Relaxed structures from a DFT study of interstitial Cu at the intrinsic stacking fault on (111) in GaN (F-43m)

They can include metastable forms and reference structures, such as a clean host or a free molecule. Learned potentials proposed many of the starting structures, and made any amorphous part.

A guest at one site (CuGa96N96, charge +1), relaxed in r2SCAN:
193
Lattice="9.543 -5.5097 0 0 11.0193 0 0 0 20.7713" pbc="T T T"
Ga 7.952 -2.755 0
Ga -0.001 -0.001 0
Ga 3.18 0 -0.001
Ga 6.361 0 0.002
Ga 1.59 2.754 0
Ga 4.772 2.754 0.002
Ga 7.952 2.753 0.002
Ga -0.001 5.508 -0.001
Ga 3.181 5.51 0.002
Ga 6.362 5.51 -0.001
Ga 1.59 8.263 0.002
Ga 4.77 8.264 0.002
N 7.952 -2.755 1.95
N 3.178 0.001 1.948
N 1.59 2.754 1.95
N 0 5.506 1.948
N 6.364 5.511 1.948
N -0.001 11.018 1.95
N 4.769 -2.754 1.952
N 6.359 0 1.952
N 4.773 2.756 1.952
N 7.952 2.752 1.952
N 3.183 5.51 1.952
N 1.59 8.262 1.952
Ga 6.36 -3.673 2.586
Ga 4.766 -0.916 2.587
Ga 7.95 -0.918 2.586
Ga 0 1.836 2.585
Ga 3.182 1.837 2.586
Ga 6.362 1.836 2.594
Ga 1.592 4.591 2.586
Ga 4.776 4.593 2.587
Ga 7.952 4.589 2.586
Ga 0 7.34 2.587
Ga 3.181 7.346 2.594
Ga 1.59 10.099 2.586
N 6.36 -3.67 4.541
N 4.76 -0.912 4.54
N 7.947 -0.919 4.541
N 0 1.836 4.54
N 3.183 1.84 4.541
N 6.362 1.836 4.548
N 1.595 4.59 4.541
N 4.782 4.597 4.54
N 7.955 4.587 4.541
N 0 7.332 4.54
N 3.181 7.346 4.548
N 1.587 10.097 4.541
Ga 6.347 -1.829 5.161
Ga 1.593 0.916 5.164
Ga 4.77 0.921 5.185
Ga 7.95 0.915 5.185
Ga 0 3.676 5.164
Ga 3.195 3.681 5.161
Ga 6.365 3.672 5.185
Ga 1.592 6.424 5.185
Ga 4.773 6.431 5.185
Ga 7.949 6.425 5.164
Ga 0 9.166 5.161
Ga 3.177 9.182 5.185
N 6.323 -1.815 7.119
N 1.598 0.913 7.126
N 4.767 0.924 7.142
N 7.949 0.911 7.142
N 0 3.682 7.126
N 3.219 3.694 7.118
N 6.369 3.673 7.142
N 1.593 6.421 7.142
N 4.775 6.433 7.142
N 7.944 6.422 7.126
N 0 9.138 7.118
N 3.173 9.183 7.142
Ga 7.886 -2.717 7.712
Ga 1.656 2.792 7.712
Ga 0 10.942 7.711
Ga 3.186 -0.004 7.785
Ga 6.354 0.012 7.789
Ga 7.945 2.741 7.789
Ga 4.786 2.755 7.789
Ga 0 5.516 7.785
Ga 3.189 5.522 7.789
Ga 6.356 5.506 7.785
Ga 1.597 8.251 7.789
Ga 4.756 8.264 7.789
Cu -0.001 1.835 9.171
N 3.214 -0.02 9.739
N 6.363 0.005 9.739
N 4.775 2.75 9.739
N 7.947 2.752 9.739
N 0 5.548 9.739
N 3.18 5.515 9.739
N 6.328 5.49 9.739
N 1.595 8.262 9.739
N 4.767 8.26 9.739
N 7.9 -2.725 9.754
N 1.642 2.784 9.754
N 0 10.958 9.754
Ga 6.322 -1.815 10.406
Ga 4.786 0.922 10.399
Ga 7.94 0.928 10.399
Ga 3.22 3.695 10.407
Ga 6.358 3.657 10.399
Ga 1.602 6.438 10.399
Ga 4.756 6.432 10.399
Ga -0.001 9.137 10.407
Ga 3.184 9.166 10.399
Ga 1.697 0.856 10.48
Ga 0 3.796 10.48
Ga 7.845 6.365 10.48
N 6.357 -1.835 12.345
N 4.772 0.917 12.343
N 7.952 0.918 12.343
N 3.185 3.675 12.345
N 6.361 3.672 12.343
N 1.59 6.428 12.343
N 4.77 6.427 12.343
N -0.001 9.177 12.345
N 3.181 9.181 12.343
N 1.6 0.912 12.38
N -0.001 3.684 12.38
N 7.942 6.422 12.38
Ga 7.941 -2.749 13.008
Ga 3.2 -0.012 13.02
Ga 6.363 0.002 13
Ga 1.601 2.76 13.008
Ga 4.773 2.752 13
Ga 7.949 2.754 13
Ga -0.001 5.532 13.02
Ga 3.179 5.512 13
Ga 6.342 5.498 13.02
Ga 1.593 8.264 13
Ga 4.769 8.261 13
Ga 0 11.006 13.008
N 7.95 -2.755 14.944
N 6.362 -0.001 14.941
N 1.591 2.755 14.944
N 4.771 2.753 14.941
N 7.951 2.755 14.941
N 3.18 5.509 14.941
N 1.59 8.264 14.941
N 4.771 8.263 14.941
N -0.001 11.017 14.944
N 3.185 -0.003 14.952
N -0.001 5.514 14.952
N 6.357 5.506 14.952
Ga 4.776 -0.922 15.599
Ga 7.951 -0.917 15.597
Ga -0.001 1.836 15.593
Ga 3.182 1.836 15.597
Ga 6.361 1.836 15.593
Ga 1.591 4.592 15.597
Ga 4.766 4.588 15.599
Ga 7.951 4.589 15.597
Ga 3.18 7.346 15.593
Ga 6.36 7.345 15.597
Ga -0.001 7.351 15.598
Ga 1.591 10.099 15.597
N 6.361 -3.674 17.538
N 4.772 -0.92 17.539
N 7.952 -0.919 17.538
N -0.001 1.836 17.535
N 3.181 1.836 17.538
N 6.361 1.836 17.536
N 1.59 4.591 17.538
N 4.77 4.59 17.539
N 7.952 4.59 17.538
N -0.001 7.347 17.539
N 3.18 7.346 17.536
N 1.59 10.1 17.538
Ga 7.952 -4.592 18.183
Ga 6.362 -1.838 18.186
Ga 1.59 0.918 18.183
Ga 4.771 0.918 18.184
Ga 7.952 0.918 18.184
Ga -0.001 3.672 18.183
Ga 3.18 3.672 18.186
Ga 6.361 3.672 18.184
Ga 1.59 6.428 18.184
Ga 4.77 6.427 18.184
Ga -0.001 9.183 18.186
Ga 3.181 9.182 18.184
N 7.953 -4.592 20.128
N 6.361 -1.837 20.132
N 1.589 0.918 20.128
N 4.771 0.918 20.13
N 7.952 0.917 20.13
N -0.001 3.672 20.128
N 3.181 3.673 20.132
N 6.362 3.672 20.13
N 1.59 6.427 20.13
N 4.771 6.428 20.13
N -0.001 9.182 20.132
N 3.18 9.182 20.13

A guest at one site (CuGa96N96, charge +1), relaxed in r2SCAN:
193
Lattice="9.543 -5.5097 0 0 11.0193 0 0 0 20.7713" pbc="T T T"
Ga 4.77 -2.74 0.01
Ga 7.952 -2.708 0.024
Ga 3.194 -0.005 0.01
Ga 6.35 -0.007 0.01
Ga 4.732 2.733 0.024
Ga 1.592 2.77 0.01
Ga 0.012 5.503 0.01
Ga 3.168 5.505 0.01
Ga 1.63 8.243 0.024
Ga 0.092 0.054 0.086
Ga 7.952 2.649 0.086
Ga 6.27 5.564 0.086
N 4.774 -2.753 1.955
N 7.952 -2.745 1.964
N 0.007 0.005 1.992
N 3.18 -0.001 1.955
N 6.36 0.003 1.955
N 7.952 2.747 1.992
N 1.588 2.756 1.955
N 4.764 2.752 1.964
N 0.002 5.513 1.955
N 3.182 5.508 1.955
N 6.354 5.515 1.992
N 1.598 8.261 1.964
Ga 6.363 -3.656 2.627
Ga 1.604 -0.926 2.627
Ga 4.771 -0.917 2.612
Ga 7.952 -0.908 2.616
Ga 3.173 1.833 2.616
Ga 6.348 1.83 2.627
Ga -0.001 1.853 2.627
Ga 1.59 4.592 2.612
Ga 4.758 4.584 2.627
Ga 7.952 4.592 2.621
Ga 0.014 7.34 2.627
Ga 3.189 7.342 2.616
N 6.363 -3.669 4.563
N 1.593 -0.919 4.563
N 4.771 -0.917 4.554
N 7.952 -0.913 4.557
N -0.001 1.841 4.563
N 3.177 1.836 4.557
N 6.359 1.837 4.563
N 1.59 4.592 4.554
N 4.769 4.59 4.563
N 7.952 4.592 4.559
N 0.003 7.346 4.563
N 3.184 7.345 4.557
Ga 7.952 -4.59 5.211
Ga 3.184 -1.838 5.209
Ga 6.362 -1.831 5.209
Ga 1.589 0.919 5.211
Ga 4.768 0.918 5.209
Ga 7.952 0.921 5.21
Ga -0.001 3.678 5.209
Ga 3.178 3.672 5.209
Ga 6.361 3.674 5.211
Ga 1.594 6.427 5.209
Ga 4.773 6.428 5.211
Ga 0.001 9.183 5.211
N 7.952 -4.59 7.153
N 3.182 -1.836 7.151
N 6.362 -1.834 7.151
N 1.59 0.919 7.152
N 4.77 0.919 7.151
N 7.952 0.92 7.152
N 0 3.675 7.151
N 3.18 3.673 7.151
N 6.362 3.674 7.152
N 1.592 6.428 7.151
N 4.772 6.429 7.152
N 0 9.184 7.152
Ga 4.772 -2.754 7.799
Ga 7.952 -2.753 7.798
Ga 0 0.001 7.8
Ga 3.181 0 7.799
Ga 6.361 0.002 7.799
Ga 1.59 2.756 7.799
Ga 4.771 2.755 7.798
Ga 7.952 2.756 7.8
Ga 0 5.511 7.799
Ga 3.181 5.51 7.799
Ga 6.362 5.511 7.8
Ga 1.591 8.265 7.798
N 4.771 -2.753 9.743
N 7.952 -2.753 9.743
N 0 0.001 9.744
N 3.182 0.001 9.743
N 6.362 0 9.743
N 1.591 2.756 9.743
N 4.771 2.756 9.743
N 7.952 2.755 9.744
N 0 5.51 9.743
N 3.18 5.511 9.743
N 6.362 5.511 9.744
N 1.591 8.265 9.743
Ga 7.952 -4.59 10.383
Ga 3.18 -1.835 10.384
Ga 6.362 -1.836 10.384
Ga 1.592 0.92 10.382
Ga 4.772 0.92 10.384
Ga 7.952 0.918 10.382
Ga 0 3.673 10.384
Ga 3.181 3.675 10.384
Ga 6.361 3.674 10.383
Ga 1.59 6.429 10.384
Ga 4.77 6.43 10.383
Ga 0.001 9.183 10.383
N 7.952 -4.59 12.331
N 3.179 -1.834 12.333
N 6.361 -1.838 12.333
N 1.594 0.921 12.331
N 4.774 0.92 12.333
N 7.952 0.915 12.331
N 0.001 3.671 12.333
N 3.183 3.676 12.333
N 6.362 3.674 12.332
N 1.588 6.43 12.333
N 4.768 6.431 12.331
N 0 9.184 12.331
Ga 4.768 -2.752 12.967
Ga 7.952 -2.754 12.968
Ga 0.004 0.003 12.959
Ga 3.184 0.004 12.967
Ga 6.363 -0.003 12.967
Ga 1.594 2.757 12.967
Ga 4.772 2.756 12.968
Ga 7.953 2.751 12.959
Ga -0.001 5.507 12.967
Ga 3.178 5.513 12.967
Ga 6.358 5.513 12.959
Ga 1.59 8.266 12.968
N 4.764 -2.751 14.921
N 7.952 -2.757 14.925
N 0.007 0.005 14.915
N 3.187 0.006 14.921
N 6.363 -0.007 14.921
N 9.542 -0.007 14.921
N 7.953 2.748 14.915
N 1.598 2.759 14.921
N 4.774 2.757 14.925
N 3.175 5.516 14.921
N 6.355 5.515 14.915
N 1.588 8.267 14.925
Ga 6.352 -3.666 15.546
Ga 1.601 -0.912 15.546
Ga 0.01 1.844 15.546
Ga 6.362 1.826 15.546
Ga 4.761 4.598 15.547
Ga 7.953 4.592 15.511
Ga 0 7.336 15.546
Ga 4.772 -0.917 15.564
Ga 7.953 -0.921 15.566
Ga 3.184 1.84 15.566
Ga 1.591 4.592 15.564
Ga 3.178 7.349 15.566
N 6.338 -3.651 17.507
N 1.621 -0.908 17.507
N 4.772 -0.917 17.519
N 7.952 -0.918 17.523
N 3.182 1.838 17.523
N 6.355 1.806 17.507
N 0.024 1.859 17.507
N 1.591 4.592 17.519
N 4.741 4.602 17.507
N 7.953 4.592 17.452
N 0.007 7.316 17.507
N 3.18 7.348 17.523
Ga 7.952 -4.481 18.089
Ga 6.267 3.619 18.089
Ga 0.095 9.129 18.089
Ga 3.199 -1.84 18.171
Ga 6.357 -1.818 18.171
Ga 1.595 0.922 18.169
Ga 4.759 0.906 18.171
Ga 7.952 0.914 18.169
Ga 0.005 3.692 18.171
Ga 3.164 3.67 18.171
Ga 1.603 6.416 18.171
Ga 4.767 6.432 18.169
Cu 7.953 4.593 19.464
N 7.952 -4.53 20.149
N 3.186 -1.833 20.122
N 6.357 -1.832 20.122
N 1.618 0.935 20.121
N 4.771 0.914 20.122
N 7.952 0.887 20.121
N 6.31 3.644 20.149
N 0.005 3.677 20.122
N 3.176 3.677 20.122
N 1.591 6.423 20.122
N 4.744 6.445 20.121
N 0.052 9.154 20.149

A guest at one site (CuGa96N96, charge +1), relaxed in r2SCAN:
193
Lattice="9.543 -5.5097 0 0 11.0193 0 0 0 20.7713" pbc="T T T"
Cu 7.953 -4.59 1.29
N 4.745 -2.738 1.946
N 3.187 0.004 1.947
N 6.358 0.004 1.947
N 7.953 2.724 1.946
N 1.619 2.772 1.946
N 4.772 2.75 1.947
N 0.005 5.514 1.947
N 3.177 5.513 1.947
N 1.592 8.26 1.947
N 7.953 -2.694 1.974
N 0.053 -0.029 1.974
N 6.311 5.481 1.974
Ga 1.631 -0.94 2.621
Ga 4.771 -0.903 2.607
Ga 7.953 -0.872 2.621
Ga 3.194 1.832 2.607
Ga 6.351 1.83 2.607
Ga 1.592 4.606 2.607
Ga 4.733 4.57 2.621
Ga 0.012 7.339 2.607
Ga 3.169 7.341 2.607
Ga 6.27 -3.618 2.682
Ga 0.093 1.891 2.682
Ga 7.954 4.486 2.682
N 6.355 -3.668 4.588
N 1.599 -0.921 4.561
N 4.775 -0.917 4.551
N 7.953 -0.909 4.561
N 0.008 1.842 4.588
N 3.181 1.835 4.551
N 6.361 1.84 4.551
N 1.589 4.593 4.551
N 4.765 4.588 4.561
N 7.953 4.584 4.588
N 0.003 7.349 4.551
N 3.183 7.345 4.551
Ga 7.953 -4.59 5.217
Ga 3.19 -1.84 5.213
Ga 6.364 -1.819 5.224
Ga 1.605 0.911 5.224
Ga 4.772 0.92 5.209
Ga 7.953 0.929 5.213
Ga 0 3.69 5.224
Ga 3.174 3.67 5.213
Ga 6.349 3.667 5.224
Ga 1.591 6.429 5.209
Ga 4.759 6.421 5.224
Ga 0.015 9.177 5.224
N 4.772 0.919 7.15
N 1.591 6.429 7.15
N 7.953 -4.59 7.154
N 3.185 -1.837 7.152
N 6.364 -1.832 7.159
N 1.594 0.917 7.159
N 7.953 0.923 7.152
N 0 3.678 7.159
N 3.179 3.673 7.152
N 6.36 3.673 7.159
N 4.77 6.427 7.159
N 0.004 9.183 7.159
Ga 4.773 -2.754 7.808
Ga 7.953 -2.753 7.808
Ga 0.002 0.001 7.808
Ga 3.185 -0.001 7.807
Ga 6.363 0.005 7.807
Ga 1.59 2.755 7.808
Ga 4.769 2.754 7.807
Ga 7.953 2.757 7.808
Ga 0.001 5.515 7.807
Ga 3.179 5.508 7.807
Ga 6.362 5.51 7.808
Ga 1.595 8.264 7.807
N 4.773 -2.754 9.748
N 7.953 -2.754 9.748
N 0.001 0.001 9.748
N 3.183 0.001 9.747
N 6.363 0.003 9.747
N 1.591 2.756 9.748
N 4.771 2.755 9.747
N 7.953 2.756 9.748
N 0.001 5.512 9.747
N 3.181 5.51 9.747
N 6.363 5.511 9.748
N 1.593 8.265 9.747
Ga 7.953 -4.59 10.393
Ga 3.182 -1.835 10.393
Ga 6.363 -1.835 10.392
Ga 1.592 0.919 10.392
Ga 4.772 0.919 10.394
Ga 7.953 0.92 10.393
Ga 0.001 3.675 10.392
Ga 3.182 3.674 10.393
Ga 6.362 3.674 10.392
Ga 1.591 6.429 10.394
Ga 4.772 6.429 10.392
Ga 0.001 9.184 10.392
N 7.953 -4.59 12.337
N 3.181 -1.835 12.337
N 6.362 -1.835 12.336
N 1.591 0.92 12.336
N 4.772 0.919 12.339
N 7.953 0.918 12.337
N 0.001 3.674 12.336
N 3.183 3.675 12.337
N 6.363 3.674 12.336
N 1.591 6.429 12.339
N 4.772 6.43 12.336
N 0.001 9.184 12.336
Ga 4.771 -2.753 12.974
Ga 7.953 -2.753 12.974
Ga 0.001 0.001 12.974
Ga 3.181 0.002 12.977
Ga 6.363 0 12.977
Ga 1.593 2.757 12.974
Ga 4.773 2.756 12.977
Ga 7.953 2.755 12.974
Ga 0.001 5.51 12.977
Ga 3.183 5.511 12.977
Ga 6.362 5.511 12.974
Ga 1.59 8.266 12.977
N 4.769 -2.752 14.924
N 7.953 -2.754 14.925
N 0.001 0.001 14.925
N 3.18 0.003 14.927
N 6.362 -0.002 14.927
N 1.595 2.758 14.924
N 4.775 2.757 14.927
N 7.953 2.752 14.924
N 0.002 5.508 14.927
N 3.184 5.513 14.927
N 6.363 5.511 14.925
N 1.589 8.266 14.927
Ga 6.359 -3.67 15.556
Ga 1.591 -0.917 15.565
Ga 4.769 -0.916 15.564
Ga 7.953 -0.918 15.565
Ga 0.005 1.84 15.556
Ga 3.185 1.84 15.564
Ga 6.364 1.834 15.564
Ga 1.595 4.594 15.564
Ga 4.773 4.593 15.565
Ga 7.953 4.588 15.556
Ga 0 7.343 15.564
Ga 3.179 7.35 15.564
N 6.356 -3.668 17.511
N 1.589 -0.916 17.522
N 4.765 -0.914 17.518
N 7.953 -0.92 17.522
N 0.008 1.842 17.511
N 3.188 1.843 17.518
N 6.364 1.83 17.518
N 1.599 4.595 17.518
N 4.775 4.594 17.522
N 7.953 4.585 17.511
N -0.001 7.339 17.518
N 3.175 7.353 17.518
Ga 7.953 -4.59 18.107
Ga 6.353 -1.829 18.143
Ga 1.601 0.925 18.143
Ga 0.011 3.68 18.143
Ga 6.363 3.663 18.143
Ga 4.762 6.435 18.143
Ga 0.001 9.172 18.143
Ga 3.178 -1.833 18.163
Ga 4.772 0.919 18.16
Ga 7.953 0.915 18.163
Ga 3.185 3.676 18.163
Ga 1.591 6.429 18.16
N 7.953 -4.59 20.049
N 3.181 -1.835 20.12
N 6.339 -1.814 20.103
N 1.622 0.929 20.103
N 4.772 0.919 20.116
N 7.953 0.919 20.12
N 6.356 3.643 20.103
N 0.024 3.696 20.103
N 3.182 3.675 20.12
N 1.591 6.429 20.116
N 4.742 6.439 20.103
N 0.008 9.153 20.103
Ga 7.953 -2.644 20.686
Ga 0.095 -0.054 20.686
Ga 6.268 5.456 20.686
Ga 4.767 -2.751 20.765
Ga 3.199 -0.003 20.768
Ga 6.358 0.019 20.768
Ga 4.759 2.743 20.768
Ga 1.596 2.759 20.765
Ga 7.953 2.75 20.765
Ga 0.006 5.528 20.768
Ga 3.164 5.506 20.768
Ga 1.604 8.253 20.768

A guest at one site (CuGa96N96, charge +1), relaxed in r2SCAN:
193
Lattice="9.543 -5.5097 0 0 11.0193 0 0 0 20.7713" pbc="T T T"
Ga 4.773 -2.755 0.009
Ga 7.953 -2.74 0.012
Ga 3.193 -0.006 0.012
Ga 6.362 0.001 0.013
Ga 7.94 2.749 0.012
Ga 1.59 2.77 0.013
Ga 4.77 2.755 0.009
Ga 0 5.513 0.009
Ga 3.181 5.51 0.013
Ga 6.35 5.503 0.012
Ga 1.603 8.259 0.012
Ga 0.001 0.002 0.265
N 4.775 -2.756 1.953
N 7.956 -2.752 1.959
N 3.181 -0.003 1.959
N 6.362 0.001 1.955
N 1.587 2.758 1.959
N 4.768 2.754 1.953
N 7.949 2.757 1.959
N 0 5.514 1.953
N 3.181 5.51 1.955
N 6.362 5.507 1.959
N 1.594 8.267 1.959
N 0 0.001 2.106
Ga 6.363 -3.673 2.61
Ga 4.777 -0.921 2.61
Ga 7.953 -0.911 2.61
Ga 3.18 1.837 2.61
Ga 6.356 1.835 2.61
Ga 1.59 4.599 2.61
Ga 4.766 4.588 2.61
Ga 0 7.349 2.61
Ga 3.187 7.344 2.61
Ga 1.626 -0.938 2.659
Ga 0 1.878 2.659
Ga 7.917 4.572 2.659
N 6.364 -3.674 4.553
N 1.599 -0.923 4.585
N 4.774 -0.92 4.553
N 7.954 -0.915 4.553
N 0 1.847 4.585
N 3.179 1.836 4.553
N 6.359 1.837 4.553
N 1.59 4.595 4.553
N 4.77 4.59 4.553
N 7.944 4.587 4.585
N 0 7.349 4.553
N 3.184 7.346 4.553
Ga 7.949 -4.589 5.217
Ga 3.192 -1.842 5.218
Ga 6.365 -1.836 5.203
Ga 1.594 0.921 5.217
Ga 4.77 0.917 5.203
Ga 7.951 0.922 5.203
Ga 0 3.686 5.218
Ga 3.178 3.674 5.203
Ga 6.351 3.668 5.218
Ga 1.592 6.431 5.203
Ga 4.773 6.426 5.203
Ga 0 9.18 5.217
N 6.363 -1.836 7.148
N 4.771 0.918 7.148
N 7.952 0.92 7.148
N 3.18 3.674 7.148
N 1.591 6.43 7.148
N 4.772 6.428 7.148
N 7.952 -4.59 7.157
N 3.185 -1.838 7.158
N 1.592 0.92 7.157
N 0 3.679 7.158
N 6.358 3.671 7.158
N 0 9.182 7.157
Ga 4.776 -2.756 7.799
Ga 7.952 -2.752 7.799
Ga 0 0.001 7.8
Ga 3.183 0 7.799
Ga 6.362 0.001 7.795
Ga 1.591 2.757 7.799
Ga 4.767 2.753 7.799
Ga 7.951 2.754 7.799
Ga 0 5.515 7.799
Ga 3.181 5.51 7.795
Ga 6.36 5.51 7.799
Ga 1.592 8.264 7.799
N 4.772 -2.755 9.744
N 7.951 -2.753 9.743
N 0 0.001 9.744
N 3.182 0.001 9.743
N 6.362 0.001 9.741
N 1.592 2.756 9.743
N 4.77 2.755 9.744
N 7.952 2.754 9.743
N 0 5.511 9.744
N 3.181 5.51 9.741
N 6.361 5.511 9.743
N 1.59 8.264 9.743
Ga 7.952 -4.59 10.381
Ga 3.18 -1.835 10.379
Ga 6.362 -1.835 10.383
Ga 1.591 0.919 10.381
Ga 4.773 0.919 10.383
Ga 7.951 0.918 10.383
Ga 0 3.673 10.379
Ga 3.181 3.675 10.383
Ga 6.363 3.674 10.379
Ga 1.591 6.428 10.383
Ga 4.77 6.428 10.383
Ga 0 9.183 10.381
N 7.952 -4.59 12.33
N 3.176 -1.833 12.327
N 6.359 -1.835 12.333
N 1.591 0.919 12.33
N 4.774 0.92 12.333
N 7.952 0.916 12.333
N 0 3.668 12.327
N 3.183 3.675 12.333
N 6.367 3.677 12.327
N 1.59 6.426 12.333
N 4.769 6.43 12.333
N 0 9.183 12.33
Ga 7.951 -2.754 12.961
Ga 4.763 -2.75 12.96
Ga 0 0.001 12.96
Ga 3.181 0.002 12.961
Ga 6.362 0.001 12.972
Ga 1.592 2.755 12.961
Ga 4.779 2.76 12.96
Ga 7.953 2.754 12.961
Ga 0 5.501 12.959
Ga 3.181 5.51 12.972
Ga 6.361 5.512 12.961
Ga 1.589 8.264 12.961
N 7.946 -2.758 14.918
N 4.75 -2.742 14.912
N 0 0.001 14.916
N 3.181 0.008 14.918
N 6.362 0.001 14.929
N 1.597 2.752 14.918
N 4.792 2.768 14.913
N 7.958 2.752 14.918
N 0 5.485 14.912
N 3.181 5.51 14.929
N 6.362 5.517 14.918
N 1.584 8.261 14.918
Ga 6.336 -3.657 15.519
Ga 1.59 -0.918 15.544
Ga 0 1.837 15.544
Ga 3.207 1.852 15.52
Ga 7.952 4.592 15.544
Ga 0 7.316 15.519
Ga 4.766 -0.91 15.564
Ga 7.948 -0.926 15.564
Ga 6.371 1.838 15.564
Ga 1.594 4.584 15.564
Ga 4.776 4.599 15.564
Ga 3.172 7.347 15.564
N 6.264 -3.616 17.48
N 1.599 -0.923 17.505
N 4.757 -0.9 17.52
N 7.944 -0.939 17.52
N -0.001 1.847 17.505
N 6.384 1.84 17.521
N 3.276 1.892 17.48
N 1.599 4.571 17.52
N 4.785 4.61 17.521
N 7.944 4.587 17.505
N 0 7.234 17.479
N 3.158 7.35 17.52
Ga 7.782 -4.491 18.083
Ga 1.759 1.017 18.084
Ga 0.001 8.985 18.082
Ga 3.184 -1.838 18.177
Ga 6.336 -1.801 18.177
Ga 4.814 0.924 18.177
Ga 7.934 0.879 18.177
Ga 0 3.678 18.177
Ga 3.206 3.708 18.177
Ga 6.359 3.672 18.177
Ga 1.608 6.389 18.177
Ga 4.728 6.433 18.177
Cu 9.539 5.507 18.881
N 7.942 -4.584 20.138
N 3.183 -1.837 20.124
N 6.359 -1.833 20.123
N 1.601 0.925 20.138
N 4.775 0.92 20.123
N 7.952 0.916 20.123
N 0 3.677 20.124
N 3.184 3.676 20.123
N 6.36 3.673 20.124
N 1.591 6.425 20.123
N 4.768 6.43 20.123
N 0 9.171 20.138
